Relaxed structures: Hg0.0625Cd0.9375Se/ZnTe on GaSb(001)

Each layer is strained to the substrate's lattice, and an alloy is one quasirandom cell.

A superlattice of the two layers (Cd22Hg2Se24Te24Zn24), relaxed in r2SCAN:
96
Lattice="8.6394 0 0 0 8.6394 0 0 0 36.5949" pbc="T T T"
Hg 0 0 0.723
Cd 4.32 0 0.776
Cd 0 4.32 0.79
Cd 4.32 4.32 0.772
Se 2.163 0 2.313
Se 6.476 0 2.313
Se 2.163 4.32 2.312
Se 6.476 4.32 2.312
Cd 2.158 2.158 3.846
Cd 6.481 2.158 3.846
Cd 2.158 6.481 3.846
Cd 6.481 6.481 3.846
Se 0 2.16 5.376
Se 4.32 2.159 5.374
Se 0 6.479 5.376
Se 4.32 6.48 5.374
Cd 0 0 6.908
Cd 4.32 0 6.906
Cd 0 4.32 6.908
Cd 4.32 4.32 6.905
Se 2.161 0 8.439
Se 6.479 0 8.439
Se 2.161 4.32 8.438
Se 6.478 4.32 8.438
Cd 2.164 2.16 9.972
Cd 6.476 2.16 9.972
Cd 2.164 6.48 9.972
Cd 6.476 6.48 9.972
Se 0 2.176 11.498
Se 4.32 2.161 11.509
Se 0 6.464 11.498
Se 4.32 6.479 11.509
Hg 0 0 13.047
Cd 4.32 0 13.038
Cd 4.32 4.32 13.045
Cd 0 4.32 13.052
Se 2.177 0 14.596
Se 6.463 0 14.596
Se 2.161 4.32 14.582
Se 6.478 4.32 14.582
Cd 2.16 2.164 16.121
Cd 6.479 2.164 16.121
Cd 2.16 6.475 16.121
Cd 6.479 6.475 16.121
Se 0 2.161 17.668
Se 4.32 2.161 17.671
Se 0 6.479 17.668
Se 4.32 6.478 17.671
Zn 0 0 18.946
Zn 4.32 0 18.947
Zn 0 4.32 18.947
Zn 4.32 4.32 18.949
Te 2.159 0 20.453
Te 6.48 0 20.453
Te 2.159 4.32 20.455
Te 6.48 4.32 20.455
Zn 2.16 2.16 21.967
Zn 6.48 2.16 21.967
Zn 2.16 6.48 21.967
Zn 6.48 6.48 21.967
Te 0 2.16 23.484
Te 4.32 2.16 23.483
Te 0 6.48 23.484
Te 4.32 6.48 23.483
Zn 0 0 25.001
Zn 4.32 0 25
Zn 0 4.32 25.001
Zn 4.32 4.32 25
Te 2.16 0 26.515
Te 6.48 0 26.515
Te 2.16 4.32 26.515
Te 6.48 4.32 26.515
Zn 2.16 2.16 28.032
Zn 6.48 2.16 28.032
Zn 2.16 6.48 28.032
Zn 6.48 6.48 28.032
Te 0 2.159 29.545
Te 4.32 2.159 29.544
Te 0 6.48 29.545
Te 4.32 6.481 29.544
Zn 0 0 31.062
Zn 4.32 0 31.062
Zn 0 4.32 31.059
Zn 4.32 4.32 31.057
Te 2.16 0 32.574
Te 6.48 0 32.574
Te 2.161 4.32 32.57
Te 6.478 4.32 32.57
Zn 2.165 2.16 34.089
Zn 6.475 2.16 34.089
Zn 2.165 6.48 34.089
Zn 6.475 6.48 34.089
Te 0 2.184 35.578
Te 4.32 2.159 35.592
Te 0 6.455 35.578
Te 4.32 6.481 35.592
